Relaxed structures: P3121 Te(10-10) on Pbca ZnAs(001)

5 cells of Te(10-10) on 3 of ZnAs(001), with [0001] along [100]; the film is strained by −3.1% and −4.9% in the plane and +6.3% along its normal. The learned potential PET-MAD placed the film on the substrate, for up to three pairs of terminations. DFT then relaxed up to 6 Å on each side of the interface, with the rest of the substrate held and the rest of the film rigid, and the same atoms of each slab alone.

The interface (As72Te90Zn72), relaxed in r2SCAN+rVV10:
234
Lattice="5.6609 0 0 0 21.6443 0 0 0 60.48" pbc="T T F"
As 4.888 0.39 7.344
As 3.6 4 7.342
As 4.888 7.605 7.344
As 3.6 11.214 7.342
As 4.888 14.82 7.344
As 3.6 18.429 7.342
Zn 5.591 2.583 7.896
Zn 2.894 6.191 7.892
Zn 5.591 9.798 7.896
Zn 2.894 13.406 7.892
Zn 5.591 17.012 7.896
Zn 2.894 20.621 7.892
As 2.081 3.061 9.002
As 0.744 6.665 9.004
As 2.081 10.275 9.002
As 0.744 13.88 9.004
As 2.081 17.49 9.002
As 0.744 21.095 9.004
Zn 3.305 1.008 9.307
Zn 5.172 4.617 9.305
Zn 3.305 8.223 9.307
Zn 5.172 11.832 9.305
Zn 3.305 15.437 9.307
Zn 5.172 19.047 9.305
Zn 0.276 0.868 10.982
Zn 2.555 4.474 10.984
Zn 0.276 8.082 10.982
Zn 2.555 11.688 10.984
Zn 0.276 15.297 10.982
Zn 2.555 18.903 10.984
As 4.864 3.087 11.247
As 3.627 6.692 11.248
As 4.864 10.302 11.247
As 3.627 13.906 11.248
As 4.864 17.517 11.247
As 3.627 21.121 11.248
As 2.053 0.534 12.761
As 0.777 4.141 12.761
As 2.053 7.749 12.761
As 0.777 11.356 12.761
As 2.053 14.963 12.761
As 0.777 18.571 12.761
Zn 3.051 2.771 13.001
Zn 5.441 6.379 13.001
Zn 3.051 9.986 13.001
Zn 5.441 13.593 13.001
Zn 3.051 17.201 13.001
Zn 5.441 20.808 13.001
Zn 0.22 2.771 14.757
Zn 2.61 6.379 14.757
Zn 0.22 9.986 14.757
Zn 2.61 13.593 14.757
Zn 0.22 17.201 14.757
Zn 2.61 20.808 14.757
As 4.884 0.534 14.997
As 3.608 4.141 14.997
As 4.884 7.749 14.997
As 3.608 11.356 14.997
As 4.884 14.963 14.997
As 3.608 18.571 14.997
As 2.053 3.074 16.526
As 0.777 6.681 16.526
As 2.053 10.288 16.526
As 0.777 13.896 16.526
As 2.053 17.503 16.526
As 0.777 21.11 16.526
Zn 3.051 0.836 16.766
Zn 5.441 4.444 16.766
Zn 3.051 8.051 16.766
Zn 5.441 11.658 16.766
Zn 3.051 15.266 16.766
Zn 5.441 18.873 16.766
Zn 0.22 0.836 18.522
Zn 2.61 4.444 18.522
Zn 0.22 8.051 18.522
Zn 2.61 11.658 18.522
Zn 0.22 15.266 18.522
Zn 2.61 18.873 18.522
As 4.884 3.074 18.762
As 3.608 6.681 18.762
As 4.884 10.288 18.762
As 3.608 13.896 18.762
As 4.884 17.503 18.762
As 3.608 21.11 18.762
As 2.053 0.534 20.291
As 0.777 4.141 20.291
As 2.053 7.749 20.291
As 0.777 11.356 20.291
As 2.053 14.963 20.291
As 0.777 18.571 20.291
Zn 3.051 2.771 20.531
Zn 5.441 6.379 20.531
Zn 3.051 9.986 20.531
Zn 5.441 13.593 20.531
Zn 3.051 17.201 20.531
Zn 5.441 20.808 20.531
Zn 0.22 2.771 22.287
Zn 2.61 6.379 22.287
Zn 0.22 9.986 22.287
Zn 2.61 13.593 22.287
Zn 0.22 17.201 22.287
Zn 2.61 20.808 22.287
As 4.884 0.534 22.527
As 3.608 4.141 22.527
As 4.884 7.749 22.527
As 3.608 11.356 22.527
As 4.884 14.963 22.527
As 3.608 18.571 22.527
As 2.037 3.063 24.022
As 2.059 17.469 24.032
As 0.787 21.063 24.007
As 0.782 6.699 24.062
As 2.053 10.293 24.063
As 0.77 13.897 24.066
Zn 3.077 0.845 24.302
Zn 5.388 4.487 24.296
Zn 3.073 8.065 24.321
Zn 5.429 11.66 24.335
Zn 3.064 15.24 24.323
Zn 5.421 18.848 24.334
Zn 0.323 0.888 25.921
Zn 2.308 4.631 25.955
Zn 2.526 18.932 25.956
Zn 0.309 8.105 26.092
Zn 2.536 11.726 26.062
Zn 0.262 15.321 26.057
As 4.918 3.042 26.213
As 3.631 21.063 26.241
As 3.563 6.674 26.303
As 4.901 10.297 26.35
As 3.59 13.91 26.347
As 4.916 17.521 26.382
Zn 2.835 2.649 27.417
As 2.049 0.446 27.756
Zn 5.566 6.159 27.795
Zn 2.829 9.829 27.798
As 0.826 18.65 27.835
As 0.775 3.928 27.885
As 1.997 7.58 27.942
As 2.039 14.946 27.904
Zn 2.878 17.203 27.892
Zn 5.519 20.888 27.939
As 0.766 11.287 27.962
Zn 5.589 13.542 27.961
Te 4.372 0.991 29.832
Te 4.442 10.022 30.087
Te 4.162 14.432 30.123
Te 4.191 18.451 30.053
Te 4.211 6 30.235
Te 2.35 3.81 31.104
Te 2.397 20.886 31.203
Te 2.309 12.448 31.26
Te 2.428 8.419 31.438
Te 2.249 16.86 31.414
Te 0.593 1.304 32.004
Te 0.509 5.586 32.209
Te 0.413 14.274 32.275
Te 0.47 18.751 32.408
Te 0.557 10.203 32.495
Te 4.097 3.575 34.248
Te 4.096 7.95 34.21
Te 4.081 12.32 34.245
Te 4.079 16.6 34.239
Te 4.092 20.952 34.228
Te 2.135 1.826 35.347
Te 2.135 6.155 35.347
Te 2.135 10.484 35.347
Te 2.135 14.813 35.347
Te 2.135 19.142 35.347
Te 0.247 3.641 36.419
Te 0.247 7.97 36.419
Te 0.247 12.299 36.419
Te 0.247 16.628 36.419
Te 0.247 20.957 36.419
Te 4.032 1.481 38.386
Te 4.032 5.81 38.386
Te 4.032 10.139 38.386
Te 4.032 14.468 38.386
Te 4.032 18.797 38.386
Te 2.135 3.991 39.46
Te 2.135 8.32 39.46
Te 2.135 12.649 39.46
Te 2.135 16.977 39.46
Te 2.135 21.306 39.46
Te 0.247 1.477 40.533
Te 0.247 5.806 40.533
Te 0.247 10.134 40.533
Te 0.247 14.463 40.533
Te 0.247 18.792 40.533
Te 4.032 3.646 42.499
Te 4.032 7.975 42.499
Te 4.032 12.303 42.499
Te 4.032 16.632 42.499
Te 4.032 20.961 42.499
Te 2.135 1.826 43.573
Te 2.135 6.155 43.573
Te 2.135 10.484 43.573
Te 2.135 14.813 43.573
Te 2.135 19.142 43.573
Te 0.247 3.641 44.646
Te 0.247 7.97 44.646
Te 0.247 12.299 44.646
Te 0.247 16.628 44.646
Te 0.247 20.957 44.646
Te 4.032 1.481 46.612
Te 4.032 5.81 46.612
Te 4.032 10.139 46.612
Te 4.032 14.468 46.612
Te 4.032 18.797 46.612
Te 2.135 3.991 47.686
Te 2.135 8.32 47.686
Te 2.135 12.649 47.686
Te 2.135 16.977 47.686
Te 2.135 21.306 47.686
Te 0.185 1.447 48.768
Te 0.185 5.775 48.768
Te 0.185 10.104 48.768
Te 0.185 14.433 48.768
Te 0.185 18.762 48.768
Te 3.715 3.585 50.86
Te 3.715 7.914 50.86
Te 3.715 12.242 50.86
Te 3.715 16.571 50.86
Te 3.715 20.9 50.86
Te 1.8 1.769 52.01
Te 1.8 6.098 52.01
Te 1.8 10.427 52.01
Te 1.8 14.756 52.01
Te 1.8 19.085 52.01
Te 5.517 3.547 53.005
Te 5.517 7.876 53.005
Te 5.517 12.205 53.005
Te 5.517 16.534 53.005
Te 5.517 20.863 53.005

The strained slab of P3121 Te(10-10) alone (Te90), relaxed in r2SCAN+rVV10:
90
Lattice="5.6609 0 0 0 21.6443 0 0 0 36" pbc="T T F"
Te 4.344 1.451 6.558
Te 4.344 5.779 6.558
Te 4.344 10.108 6.558
Te 4.344 14.437 6.558
Te 4.344 18.766 6.558
Te 2.394 4.009 7.581
Te 2.394 8.338 7.581
Te 2.394 12.667 7.581
Te 2.394 16.996 7.581
Te 2.394 21.325 7.581
Te 0.482 1.488 8.667
Te 0.482 5.817 8.667
Te 0.482 10.145 8.667
Te 0.482 14.474 8.667
Te 0.482 18.803 8.667
Te 4.059 3.685 10.756
Te 4.059 8.014 10.756
Te 4.059 12.343 10.756
Te 4.059 16.672 10.756
Te 4.059 21.001 10.756
Te 2.095 1.909 11.831
Te 2.095 6.238 11.831
Te 2.095 10.567 11.831
Te 2.095 14.896 11.831
Te 2.095 19.224 11.831
Te 0.206 3.724 12.903
Te 0.206 8.053 12.903
Te 0.206 12.381 12.903
Te 0.206 16.71 12.903
Te 0.206 21.039 12.903
Te 3.991 1.564 14.87
Te 3.991 5.893 14.87
Te 3.991 10.222 14.87
Te 3.991 14.55 14.87
Te 3.991 18.879 14.87
Te 2.095 4.073 15.944
Te 2.095 8.402 15.944
Te 2.095 12.731 15.944
Te 2.095 17.06 15.944
Te 2.095 21.389 15.944
Te 0.206 1.559 17.016
Te 0.206 5.888 17.016
Te 0.206 10.217 17.016
Te 0.206 14.546 17.016
Te 0.206 18.875 17.016
Te 3.991 3.728 18.983
Te 3.991 8.057 18.983
Te 3.991 12.386 18.983
Te 3.991 16.715 18.983
Te 3.991 21.044 18.983
Te 2.095 1.909 20.057
Te 2.095 6.238 20.057
Te 2.095 10.567 20.057
Te 2.095 14.896 20.057
Te 2.095 19.224 20.057
Te 0.206 3.724 21.13
Te 0.206 8.053 21.13
Te 0.206 12.381 21.13
Te 0.206 16.71 21.13
Te 0.206 21.039 21.13
Te 3.991 1.564 23.096
Te 3.991 5.893 23.096
Te 3.991 10.222 23.096
Te 3.991 14.55 23.096
Te 3.991 18.879 23.096
Te 2.095 4.073 24.17
Te 2.095 8.402 24.17
Te 2.095 12.731 24.17
Te 2.095 17.06 24.17
Te 2.095 21.389 24.17
Te 0.144 1.529 25.252
Te 0.144 5.858 25.252
Te 0.144 10.187 25.252
Te 0.144 14.516 25.252
Te 0.144 18.845 25.252
Te 3.674 3.667 27.344
Te 3.674 7.996 27.344
Te 3.674 12.325 27.344
Te 3.674 16.654 27.344
Te 3.674 20.983 27.344
Te 1.76 1.852 28.493
Te 1.76 6.181 28.493
Te 1.76 10.51 28.493
Te 1.76 14.838 28.493
Te 1.76 19.167 28.493
Te 5.476 3.63 29.489
Te 5.476 7.959 29.489
Te 5.476 12.288 29.489
Te 5.476 16.616 29.489
Te 5.476 20.945 29.489
